Relaxed structures from a DFT study of a free-standing (100) film of 6 cation layers cut from monoclinic (P21/c) ZrO2; with 3 H2O taken up on each face per 28 Å² cell

They can include metastable forms, forms that only their symmetry keeps from distorting, and reference structures, such as a clean host or a free molecule. Many lattices were held, and may come from another functional. Learned potentials proposed many of the starting structures, and made any amorphous part.

A film (12 H, 30 O and 12 Zr atoms), relaxed in r2SCAN+rVV10:
54
Lattice="5.2336 0 0 0 5.2913 0 0 0 34" pbc="T T F"
H 5.014 0.1 7.019
O 0.464 4.965 7.545
H 0.001 4.202 7.966
H 2.536 0.361 8.252
H 4.05 2.151 8.728
O 3.128 0.651 8.959
O 4.39 3.028 9.017
H 0.422 0.609 9.053
H 2.629 3.338 9.306
O 1.88 3.63 9.866
O 0.603 0.898 9.975
Zr 2.428 0.255 10.824
Zr 0.159 2.88 10.786
O 3.847 1.583 11.687
O 3.952 4.216 11.668
O 1.332 1.661 12.184
O 1.234 4.302 12.197
Zr 5.012 0.324 13.06
Zr 2.794 2.976 13.067
O 4.401 2.148 14.085
O 3.406 4.794 14.08
O 0.79 0.267 14.843
O 1.782 2.912 14.847
Zr 0.184 2.089 15.864
Zr 2.381 4.736 15.864
O 3.856 0.739 16.733
O 3.945 3.386 16.734
O 1.329 0.856 17.258
O 1.239 3.503 17.26
Zr 2.801 2.153 18.129
Zr 4.998 4.797 18.128
O 4.4 1.332 19.144
O 3.407 3.977 19.149
O 1.785 2.097 19.907
O 0.788 4.742 19.912
Zr 0.177 1.27 20.924
Zr 2.396 3.924 20.931
O 3.949 2.586 21.807
O 3.851 5.236 21.794
O 1.337 0.032 22.323
O 1.231 2.665 22.304
Zr 2.777 1.369 23.203
Zr 5.046 3.993 23.169
O 3.219 3.355 24.015
O 4.499 0.622 24.122
H 0.014 0.914 24.684
H 3.039 3.643 24.937
O 1.776 1.226 24.974
O 0.511 3.602 25.035
H 1.437 2.103 25.264
H 5.155 3.897 25.741
H 2.624 0.057 26.024
O 3.088 4.586 26.447
H 2.408 4.165 26.981

A film (12 H, 30 O and 12 Zr atoms), relaxed in r2SCAN+rVV10:
54
Lattice="5.2336 0 0 0 5.2913 0 0 0 33.4" pbc="T T F"
H 2.817 2.745 6.978
O 2.132 2.319 7.5
H 2.593 1.555 7.922
H 0.054 3.006 8.204
H 3.775 4.795 8.683
O 4.695 3.298 8.909
O 3.438 0.382 8.973
H 2.168 3.257 9.008
H 5.186 0.698 9.264
O 0.709 0.99 9.817
O 1.985 3.547 9.93
Zr 2.428 0.242 10.739
Zr 0.158 2.908 10.776
O 3.865 1.578 11.619
O 3.971 4.235 11.64
O 1.251 4.316 12.136
O 1.349 1.665 12.151
Zr 5.02 0.339 13.019
Zr 2.801 2.979 13.012
O 4.409 2.162 14.029
O 3.411 4.807 14.036
O 0.794 0.281 14.799
O 1.789 2.927 14.793
Zr 0.194 2.11 15.814
Zr 2.391 4.754 15.812
O 3.864 0.759 16.681
O 3.952 3.403 16.682
O 1.337 0.879 17.209
O 1.246 3.523 17.207
Zr 2.81 2.173 18.076
Zr 5.007 4.819 18.076
O 4.405 1.356 19.094
O 3.413 4.002 19.095
O 1.791 2.127 19.862
O 0.796 4.771 19.853
Zr 0.184 1.309 20.875
Zr 2.402 3.95 20.876
O 3.964 2.621 21.744
O 3.868 5.266 21.756
O 1.346 0.057 22.25
O 1.244 2.709 22.275
Zr 2.776 1.384 23.127
Zr 5.043 4.048 23.15
O 4.538 0.681 24.015
O 3.311 3.326 24.056
H 2.541 3.63 24.586
O 0.83 3.848 24.921
H 4.684 0.957 24.955
O 2.007 1.106 24.981
H 1.07 4.709 25.314
H 1.451 1.801 25.36
H 4.799 2.689 26.129
H 3.609 1.728 26.33
O 4.572 1.79 26.422

A film (12 H, 30 O and 12 Zr atoms), relaxed in r2SCAN+rVV10:
54
Lattice="5.2336 0 0 0 5.2913 0 0 0 33.2" pbc="T T F"
O 1.97 2.481 7.019
H 1.006 2.539 7.103
H 2.2 1.585 7.317
H 4.071 2.489 8.079
H 3.695 4.862 8.135
O 3.451 0.435 8.521
O 4.628 3.181 8.461
H 2.072 3.325 8.488
H 5.162 0.655 8.857
O 0.699 0.96 9.387
O 1.926 3.603 9.427
Zr 2.43 0.238 10.293
Zr 0.163 2.901 10.314
O 3.865 1.577 11.168
O 3.967 4.229 11.192
O 1.352 1.665 11.698
O 1.257 4.311 11.687
Zr 5.024 0.335 12.566
Zr 2.806 2.977 12.567
O 4.414 2.156 13.58
O 3.418 4.804 13.589
O 0.8 0.28 14.348
O 1.793 2.926 14.348
Zr 0.198 2.107 15.366
Zr 2.395 4.753 15.366
O 3.869 0.758 16.234
O 3.958 3.403 16.232
O 1.342 0.879 16.759
O 1.251 3.523 16.761
Zr 2.815 2.174 17.626
Zr 5.012 4.82 17.628
O 4.417 1.365 18.64
O 3.416 4.007 18.644
O 1.803 2.125 19.41
O 0.798 4.775 19.41
Zr 0.186 1.314 20.423
Zr 2.405 3.957 20.425
O 3.978 2.638 21.304
O 3.853 5.29 21.295
O 1.334 0.06 21.821
O 1.248 2.711 21.802
Zr 2.77 1.382 22.668
Zr 5.046 4.034 22.71
O 4.504 0.643 23.599
O 3.305 3.302 23.605
H 2.597 3.674 24.167
O 1.921 1.205 24.516
O 0.805 3.781 24.461
H 4.582 0.872 24.563
H 0.992 2.855 24.721
H 1.473 0.385 24.779
H 3.257 1.501 25.773
O 4.183 1.474 26.092
H 4.444 2.397 26.181
